Monoclinic Ba2Sc2O2Te3 from first principles

This crystal was derived from Ba2Bi2O2Te3 (C2/m; itself a constructed crystal) by replacing Bi by Sc.

How was it computed?
r2SCAN: meta-GGA DFT (VASP), gave the structure
HSE06: hybrid DFT (VASP), at the r2SCAN geometry
PBEsol: plane-wave DFT (VASP), relaxed for itself

Computing times, on virtual CPUs of a shared Intel Xeon server
Method | k-points | One run
r2SCAN (VASP) | 6×6×6 | 3.7 min on 8 CPUs
PBEsol (VASP) | 6×6×6 | 4.6 min on 2 CPUs
TPSS (VASP) | 6×6×6 | 11 min on 2 CPUs
HSE06 (VASP) | 4×4×4 | 21 min on 16 CPUs
One run is the wall time to compute the 9-atom cell from scratch, at fixed geometry with those k-points, plus any analysis of its bands, orbitals and charges, which differs between methods.

Spin-orbit coupling is left out of the properties listed below, though the crystal holds Te.

Where are the atoms?
data_Ba2Sc2O2Te3
_symmetry_space_group_name_H-M 'C2/m'
_symmetry_Int_Tables_number 12
_cell_length_a 14.073
_cell_length_b 4.241
_cell_length_c 9.553
_cell_angle_alpha 90
_cell_angle_beta 121.51
_cell_angle_gamma 90
loop_
_atom_site_label
_atom_site_fract_x
_atom_site_fract_y
_atom_site_fract_z
O1 0.3143 0 0.6617
Te1 0 0 0
Te2 0.3497 0 0.2289
Ba1 0.107 0 0.4113
Sc1 0.6785 0 0.136

Ba has 3 O at 2.63 to 2.65 and 1 Te at 3.39 Å; Sc has 1 O at 1.88 and 5 Te at 2.98 to 3.30 Å.

What is known of its stability?
At 0 K, the machine-learned potential SevenNet-0 finds no imaginary vibration in a supercell of 18 atoms.

What does the calculation predict?
Property | Method and value
Band gap (eV) | r2SCAN gives 1.35, HSE06 gives 1.85, PBEsol gives 0.82
Formation energy (eV/atom) | r2SCAN gives −2.449, PBEsol gives −2.217
Volume per atom (Å³) | r2SCAN gives 27.01, PBEsol gives 25.80
Harmonic-mean electron mass (m_e) | r2SCAN gives 0.548, PBEsol gives 0.476

In r2SCAN the gap is indirect; the valence edge is mainly Te p; the conduction edge is mainly Sc d.